Relaxed crystal structures

TiGe2N4 (Imma), relaxed in r2SCAN:
{"group": "Imma", "cell": {"a": 5.887, "b": 5.825, "c": 8.367}, "sites": [["Ti", "4a", 0, 0, 0], ["Ge", "4d", 0.25, 0.25, 0.75], ["Ge", "4e", 0, 0.25, 0.378], ["N", "8h", 0, 0.9825, 0.2469], ["N", "8i", 0.2395, 0.25, 0.995]]}

CdTiN2 (Pna21), relaxed in r2SCAN:
{"group": "Pna2_1", "cell": {"a": 5.852, "b": 6.913, "c": 5.505}, "sites": [["Cd", "4a", 0.0873, 0.6223, 0.995], ["Ti", "4a", 0.0753, 0.1256, -0.0028], ["N", "4a", 0.0522, 0.0975, 0.3438], ["N", "4a", 0.1063, 0.653, 0.4079]]}

ZnTiN2 (Pmc21), relaxed in r2SCAN:
{"group": "Pmc2_1", "cell": {"a": 3.257, "b": 5.598, "c": 10.466}, "sites": [["Zn", "2a", 0, 0.0044, 0], ["Zn", "2a", 0, 0.3435, 0.2456], ["Ti", "2b", 0.5, 0.507, -0.0052], ["Ti", "2b", 0.5, 0.8403, 0.2502], ["N", "2a", 0, 0.9957, 0.195], ["N", "2b", 0.5, 0.5239, 0.1793], ["N", "2a", 0, 0.3406, 0.4398], ["N", "2b", 0.5, 0.8162, 0.4336]]}

ZnTiN2 (Cc), relaxed in r2SCAN:
{"group": "Cc", "cell": {"a": 16.13, "b": 6.504, "c": 5.631, "beta": 103.65}, "sites": [["Ti", "4a", 0, 0.8761, 0.9167], ["Zn", "4a", 0.0007, 0.3734, 0.9158], ["Ti", "4a", 0.1657, 0.3751, 0.698], ["Zn", "4a", 0.1676, 0.875, 0.7005], ["Ti", "4a", 0.335, 0.8751, 0.4751], ["Zn", "4a", 0.3331, 0.3749, 0.4762], ["N", "4a", 0.1224, 0.865, 0.011], ["N", "4a", 0.1306, 0.3848, 1.001], ["N", "4a", 0.2888, 0.363, 0.7881], ["N", "4a", 0.2981, 0.8865, 0.7775], ["N", "4a", 0.4572, 0.8648, 0.5433], ["N", "4a", 0.4636, 0.3851, 0.5655]]}
